Relaxed crystal structures

LiCo2Si (Fm-3m), relaxed in r2SCAN:
{"group": "Fm-3m", "cell": {"a": 5.409}, "sites": [["Si", "4a", 0, 0, 0], ["Li", "4b", 0.5, 0.5, 0.5], ["Co", "8c", 0.25, 0.25, 0.25]]}

MgCo6Si6 (P6/mmm), relaxed in r2SCAN:
{"group": "P6/mmm", "cell": {"a": 4.856, "c": 7.395}, "sites": [["Mg", "1a", 0, 0, 0], ["Co", "6i", 0.5, 0, 0.2501], ["Si", "2c", "1/3", "2/3", 0], ["Si", "2d", "1/3", "2/3", 0.5], ["Si", "2e", 0, 0, 0.3418]]}

CoNiBe2 (I4/mmm), relaxed in r2SCAN:
{"group": "I4/mmm", "cell": {"a": 3.639, "c": 10.309}, "sites": [["Co", "4e", 0, 0, 0.1252], ["Ni", "4e", 0, 0, 0.375], ["Be", "4c", 0, 0.5, 0], ["Be", "4d", 0, 0.5, 0.25]]}
